Relaxed structures from a DFT study of HMe-amd adsorbed on Al/Co-terminated CoAl(110)

They can include metastable forms and reference structures, such as a clean host or a free molecule. Learned potentials proposed many of the starting structures, and made any amorphous part.

A slab (Al32C4Co32H10N2), relaxed in rev-vdW-DF2 with the first 32 atoms held:
80
Lattice="9.8332 0 0 -3.2777 9.2708 0 0 0 22.5" pbc="T T F"
Al 0 0 6
Co 2.458 0 6
Al 4.917 0 6
Co 7.375 0 6
Co -0.819 2.318 6
Al 1.639 2.318 6
Co 4.097 2.318 6
Al 6.555 2.318 6
Al -1.639 4.635 6
Co 0.819 4.635 6
Al 3.278 4.635 6
Co 5.736 4.635 6
Co -2.458 6.953 6
Al 0 6.953 6
Co 2.458 6.953 6
Al 4.917 6.953 6
Co 0.819 1.159 8.007
Al 3.278 1.159 8.007
Co 5.736 1.159 8.007
Al 8.194 1.159 8.007
Al 0 3.477 8.007
Co 2.458 3.477 8.007
Al 4.917 3.477 8.007
Co 7.375 3.477 8.007
Co -0.819 5.794 8.007
Al 1.639 5.794 8.007
Co 4.097 5.794 8.007
Al 6.555 5.794 8.007
Al -1.639 8.112 8.007
Co 0.819 8.112 8.007
Al 3.278 8.112 8.007
Co 5.736 8.112 8.007
Al 0.002 0.008 10.018
Al 4.923 0.007 10.031
Co 7.376 0.009 9.977
Co -0.818 2.324 9.996
Al 1.641 2.311 10.004
Co 4.106 2.315 9.99
Al 6.563 2.319 10.007
Co 0.791 4.645 10.017
Al 3.284 4.624 10.011
Co 5.735 4.622 9.976
Al 4.914 6.95 9.988
Co -2.433 6.956 10.036
Co 2.446 6.962 9.986
Co -0.807 9.247 10.022
Al -1.635 4.638 10.055
Al -0.005 6.957 10.066
Co 0.845 1.174 11.939
Co 5.775 1.195 11.941
Co 2.457 3.433 11.932
Co 4.108 5.806 11.928
Co 5.719 8.09 11.901
Co 7.359 3.438 11.955
Al 1.719 5.717 12.008
Al 6.529 5.753 12.001
Co 0.854 8.11 12.038
Al 8.229 1.141 12.142
Al 3.296 1.155 12.09
Al -0.009 3.457 12.126
Al 3.311 8.125 12.054
Al 4.9 3.483 12.152
Co -0.723 5.853 12.177
Al -1.706 8.161 12.239
N -1.393 6.869 13.769
C -0.077 6.481 14.009
N 0.829 7.655 14.009
H 1.776 7.312 14.219
H 6.442 6.843 14.425
C 7.427 6.489 14.768
H -0.483 9.11 14.823
H 7.372 5.401 14.928
H 4.535 0.205 14.962
H -0.403 4.603 15.036
H 1.282 5.143 15.01
C 0.504 8.68 15.035
C 0.242 5.489 15.108
H -2.175 6.99 15.724
H 0.514 8.246 16.05
H 0.118 5.937 16.111

A slab (Al32C4Co32H10N2), relaxed in rev-vdW-DF2 with the first 32 atoms held:
80
Lattice="9.8332 0 0 -3.2777 9.2708 0 0 0 22.5" pbc="T T F"
Al 0 0 6
Co 2.458 0 6
Al 4.917 0 6
Co 7.375 0 6
Co -0.819 2.318 6
Al 1.639 2.318 6
Co 4.097 2.318 6
Al 6.555 2.318 6
Al -1.639 4.635 6
Co 0.819 4.635 6
Al 3.278 4.635 6
Co 5.736 4.635 6
Co -2.458 6.953 6
Al 0 6.953 6
Co 2.458 6.953 6
Al 4.917 6.953 6
Co 0.819 1.159 8.007
Al 3.278 1.159 8.007
Co 5.736 1.159 8.007
Al 8.194 1.159 8.007
Al 0 3.477 8.007
Co 2.458 3.477 8.007
Al 4.917 3.477 8.007
Co 7.375 3.477 8.007
Co -0.819 5.794 8.007
Al 1.639 5.794 8.007
Co 4.097 5.794 8.007
Al 6.555 5.794 8.007
Al -1.639 8.112 8.007
Co 0.819 8.112 8.007
Al 3.278 8.112 8.007
Co 5.736 8.112 8.007
Al 0.005 0.004 10.002
Co 7.359 0.009 10.027
Co -0.821 2.319 9.999
Al 1.636 2.315 10.02
Co 4.092 2.301 10.018
Al 6.557 2.321 10.026
Al -1.638 4.634 10.007
Co 0.813 4.63 9.988
Al 3.276 4.635 9.988
Co 5.746 4.64 9.981
Al -0.008 6.935 10.004
Co -2.456 6.952 9.994
Co 2.457 6.966 10.018
Al 4.918 6.959 10.019
Co -0.795 9.269 10.022
Al 1.643 9.269 10.046
Co 0.817 1.138 11.937
Co 2.481 3.493 11.918
Co 7.396 3.505 11.938
Co -0.832 5.774 11.936
Co 4.092 5.765 11.908
Co 5.768 8.133 11.925
Co 5.732 1.121 12.001
Co 0.846 8.083 11.998
Al 8.191 1.168 12.125
Al 0.022 3.461 12.133
Al 4.939 3.498 12.052
Al 1.63 5.772 12.079
Al 6.543 5.813 12.132
Al -1.618 8.107 12.108
Al 3.235 1.196 12.247
Al 3.347 8.068 12.279
N 4.598 0.862 13.644
C 1.27 8.691 13.886
N 2.656 8.125 14.198
H 2.507 7.13 14.415
H 4.292 2.764 14.499
C 4.698 1.783 14.801
H -0.68 8.75 14.847
H 7.13 0.42 14.965
H 0.146 7.184 14.971
C 0.301 8.271 14.993
H 5.732 1.942 15.14
C 3.468 8.716 15.288
H 4.328 8.054 15.46
H 4.087 1.427 15.645
H 0.663 8.551 16.001
H 2.896 8.83 16.221

A slab (Al32C4Co32H10N2), relaxed in rev-vdW-DF2 with the first 32 atoms held:
80
Lattice="9.8332 0 0 -3.2777 9.2708 0 0 0 22.5" pbc="T T F"
Al 0 0 6
Co 2.458 0 6
Al 4.917 0 6
Co 7.375 0 6
Co -0.819 2.318 6
Al 1.639 2.318 6
Co 4.097 2.318 6
Al 6.555 2.318 6
Al -1.639 4.635 6
Co 0.819 4.635 6
Al 3.278 4.635 6
Co 5.736 4.635 6
Co -2.458 6.953 6
Al 0 6.953 6
Co 2.458 6.953 6
Al 4.917 6.953 6
Co 0.819 1.159 8.007
Al 3.278 1.159 8.007
Co 5.736 1.159 8.007
Al 8.194 1.159 8.007
Al 0 3.477 8.007
Co 2.458 3.477 8.007
Al 4.917 3.477 8.007
Co 7.375 3.477 8.007
Co -0.819 5.794 8.007
Al 1.639 5.794 8.007
Co 4.097 5.794 8.007
Al 6.555 5.794 8.007
Al -1.639 8.112 8.007
Co 0.819 8.112 8.007
Al 3.278 8.112 8.007
Co 5.736 8.112 8.007
Al 4.924 0.001 10.006
Co 7.377 0.006 9.997
Al 1.644 2.305 10.012
Co 4.097 2.303 9.973
Co 8.988 2.329 10.023
Co 0.804 4.642 9.989
Al 3.275 4.631 9.983
Co 5.761 4.638 10.031
Co -2.446 6.929 10.025
Al 0.005 6.959 10.035
Co 2.46 6.963 9.974
Al 4.918 6.963 10.018
Al -3.275 9.265 10.005
Co -0.811 9.266 9.991
Al 6.561 2.32 10.054
Al 8.19 4.64 10.069
Co 0.819 1.115 11.936
Co 2.476 3.485 11.921
Co 4.072 5.769 11.894
Co 0.862 8.149 11.941
Co 5.767 8.129 11.94
Co 5.722 1.117 11.954
Al 0.083 3.4 12.035
Al 4.894 3.431 11.994
Al 1.673 5.808 12.04
Al 8.187 1.141 12.128
Co -0.759 5.77 12.055
Al -1.614 8.106 12.092
Al 3.316 8.092 12.144
Al 3.264 1.164 12.15
Co 7.476 3.539 12.178
Al 6.475 5.843 12.213
N 6.774 4.549 13.748
C 8.102 4.202 14.013
N -0.908 5.444 14.049
H 4.779 4.547 14.405
H -1.533 6.19 14.384
H 1.006 4.693 14.597
C 5.76 4.187 14.753
H 0.756 6.441 14.833
H 5.694 3.101 14.926
C 0.283 5.453 14.928
H 7.764 2.306 14.96
H -0.391 2.852 15.054
C 8.398 3.191 15.1
H 5.994 4.699 15.703
H 0.011 5.271 15.98
H 8.209 3.607 16.108

A slab (Al32C4Co32H10N2), relaxed in rev-vdW-DF2 with the first 32 atoms held:
80
Lattice="9.8332 0 0 -3.2777 9.2708 0 0 0 22.5" pbc="T T F"
Al 0 0 6
Co 2.458 0 6
Al 4.917 0 6
Co 7.375 0 6
Co -0.819 2.318 6
Al 1.639 2.318 6
Co 4.097 2.318 6
Al 6.555 2.318 6
Al -1.639 4.635 6
Co 0.819 4.635 6
Al 3.278 4.635 6
Co 5.736 4.635 6
Co -2.458 6.953 6
Al 0 6.953 6
Co 2.458 6.953 6
Al 4.917 6.953 6
Co 0.819 1.159 8.007
Al 3.278 1.159 8.007
Co 5.736 1.159 8.007
Al 8.194 1.159 8.007
Al 0 3.477 8.007
Co 2.458 3.477 8.007
Al 4.917 3.477 8.007
Co 7.375 3.477 8.007
Co -0.819 5.794 8.007
Al 1.639 5.794 8.007
Co 4.097 5.794 8.007
Al 6.555 5.794 8.007
Al -1.639 8.112 8.007
Co 0.819 8.112 8.007
Al 3.278 8.112 8.007
Co 5.736 8.112 8.007
Al 4.917 0.001 9.986
Co 7.389 0.013 10.017
Co -0.811 2.295 10.024
Al 1.652 2.331 10.004
Co 4.099 2.325 9.989
Al 6.556 2.323 10.02
Co 0.821 4.633 9.993
Al 3.279 4.636 10.008
Co 5.733 4.637 10
Al 8.192 4.632 10.003
Al -0.006 6.948 10.019
Co 2.457 6.942 9.98
Al 4.916 6.952 10.027
Co 7.363 6.967 10.03
Al -3.273 9.27 10.045
Co -0.831 9.266 10.016
Co 5.719 1.131 11.915
Co 2.473 3.495 11.936
Co 7.392 3.491 11.937
Co -0.83 5.761 11.929
Co 4.077 5.767 11.939
Co 0.843 8.125 11.904
Co 0.862 1.139 11.999
Al 3.266 8.087 12.046
Co 5.781 8.134 11.996
Al 3.288 1.171 12.084
Al 0.01 3.458 12.104
Al 4.937 3.46 12.133
Al 1.617 5.799 12.13
Al 6.546 5.798 12.129
Al 8.126 1.189 12.255
Al -1.564 8.072 12.308
N 8.909 0.036 13.639
C 0.429 0.553 13.88
N -1.965 8.62 14.245
H 3.857 8.595 14.531
H 3.123 0.345 14.701
H -2.569 7.907 14.679
H -0.286 2.385 14.769
C 4.898 8.81 14.821
C 0.477 1.619 14.976
H 1.452 2.122 15.002
C -0.811 8.848 15.136
H -0.233 7.914 15.198
H 5.318 7.869 15.222
H 8.148 0.295 15.623
H 0.27 1.202 15.98
H -1.12 9.165 16.143

A slab (Al32C4Co32H10N2), relaxed in rev-vdW-DF2 with the first 32 atoms held:
80
Lattice="9.8332 0 0 -3.2777 9.2708 0 0 0 22.5" pbc="T T F"
Al 0 0 6
Co 2.458 0 6
Al 4.917 0 6
Co 7.375 0 6
Co -0.819 2.318 6
Al 1.639 2.318 6
Co 4.097 2.318 6
Al 6.555 2.318 6
Al -1.639 4.635 6
Co 0.819 4.635 6
Al 3.278 4.635 6
Co 5.736 4.635 6
Co -2.458 6.953 6
Al 0 6.953 6
Co 2.458 6.953 6
Al 4.917 6.953 6
Co 0.819 1.159 8.007
Al 3.278 1.159 8.007
Co 5.736 1.159 8.007
Al 8.194 1.159 8.007
Al 0 3.477 8.007
Co 2.458 3.477 8.007
Al 4.917 3.477 8.007
Co 7.375 3.477 8.007
Co -0.819 5.794 8.007
Al 1.639 5.794 8.007
Co 4.097 5.794 8.007
Al 6.555 5.794 8.007
Al -1.639 8.112 8.007
Co 0.819 8.112 8.007
Al 3.278 8.112 8.007
Co 5.736 8.112 8.007
Co 2.449 0.007 9.996
Co -0.808 2.317 10.019
Al 1.632 2.32 10.042
Co 4.078 2.332 10.006
Al 6.551 2.311 9.977
Co 0.819 4.615 10.036
Co 5.723 4.636 9.991
Al 8.178 4.645 10.019
Co 2.469 6.944 9.989
Al 0.005 6.96 9.975
Al 4.919 6.953 10.006
Co 7.367 6.966 9.987
Al 1.66 9.257 10.015
Co 4.11 9.268 9.997
Al 0.004 0.011 10.058
Al 3.273 4.628 10.063
Co 5.79 1.201 11.926
Co 7.301 3.423 11.898
Co -0.796 5.883 11.892
Co 0.79 8.054 11.926
Al 3.407 1.083 11.994
Co 4.141 5.837 11.957
Co 5.71 8.068 11.957
Al 8.234 1.135 12.119
Co 0.901 1.257 12.092
Al -0.155 3.541 12.147
Al 4.903 3.494 12.122
Al 1.679 5.787 12.066
Al 6.598 5.768 12.134
Al -1.673 8.136 12.109
Al 3.246 8.136 12.142
Co 2.436 3.378 12.158
N 1.905 2.029 13.649
C 1.717 3.392 14.007
N 0.277 3.706 14.125
H 2.787 0.209 14.335
H 0.165 4.724 14.259
C 2.615 1.235 14.688
H 3.589 1.669 14.965
H -0.388 1.899 14.98
H 3.608 3.837 14.991
H 8.297 3.256 15.078
C 2.534 4.009 15.128
H 2.383 5.099 15.121
C -0.476 2.977 15.169
H 1.973 1.187 15.584
H 2.236 3.625 16.122
H -0.11 3.217 16.179
